Relaxed crystal structures

CdTe2 (Pbca), relaxed in r2SCAN+rVV10:
{"group": "Pbca", "cell": {"a": 7.206, "b": 7.115, "c": 14.584}, "sites": [["Cd", "8c", 0.0175, 0.1763, 0.1338], ["Te", "8c", 0.6154, 0.0615, 0.1767], ["Te", "8c", 0.3921, 0.2878, 0.0704]]}

CdTe3 (Cc), relaxed in r2SCAN+rVV10:
{"group": "Cc", "cell": {"a": 6.456, "b": 6.56, "c": 12.379, "beta": 99.68}, "sites": [["Cd", "4a", 0, 0.2464, 0.25], ["Te", "4a", 0.6121, 0.5268, 0.4444], ["Te", "4a", 0.4567, 0.172, 0.2424], ["Te", "4a", 0.7052, 0.112, 0.0668]]}

CdTe3 (C2/c), relaxed in r2SCAN+rVV10:
{"group": "C2/c", "cell": {"a": 6.283, "b": 6.384, "c": 13.857, "beta": 98.86}, "sites": [["Cd", "4e", 0, 0.3341, 0.25], ["Te", "4a", 0, 0, 0], ["Te", "8f", 0.3266, 0.136, 0.3725]]}

CdTe2 (Cc), relaxed in r2SCAN+rVV10:
{"group": "Cc", "cell": {"a": 6.422, "b": 6.411, "c": 20.436, "beta": 96.14}, "sites": [["Cd", "4a", 0.279, 0.6308, 0.3317], ["Cd", "4a", 0.6536, 0.6539, 0.1696], ["Te", "4a", -0.0379, 0.4246, 0.2516], ["Te", "4a", 0.5784, 0.4175, 0.4138], ["Te", "4a", 0.4242, 0.3671, 0.0892], ["Te", "4a", 0.2719, 0.2968, 0.5011]]}

CdTe3 (I4/mcm), relaxed in r2SCAN+rVV10:
{"group": "I4/mcm", "cell": {"a": 8.369, "c": 7.136}, "sites": [["Cd", "4b", 0, 0.5, 0.25], ["Te", "4c", 0, 0, 0], ["Te", "8h", 0.1903, 0.6903, 0]]}

CdTe3 (C2/c), relaxed in r2SCAN+rVV10:
{"group": "C2/c", "cell": {"a": 11.16, "b": 8.496, "c": 16.623, "beta": 99.93}, "sites": [["Cd", "4e", 0, 0.7127, 0.25], ["Cd", "8f", 0.1729, 0.261, 0.5854], ["Te", "4c", 0.25, 0.25, 0], ["Te", "8f", 0.0352, 0.4634, 0.8974], ["Te", "8f", 0.1074, 0.2652, 0.158], ["Te", "8f", 0.1276, 0.0576, 0.4461], ["Te", "8f", 0.2014, 0.0861, 0.7363]]}

CdTe4 (P42/m), relaxed in r2SCAN+rVV10:
{"group": "P4_2/m", "cell": {"a": 6.931, "c": 7.732}, "sites": [["Cd", "2e", 0, 0, 0.25], ["Te", "4j", 0.1308, 0.2789, 0], ["Te", "4j", 0.483, 0.8, 0]]}
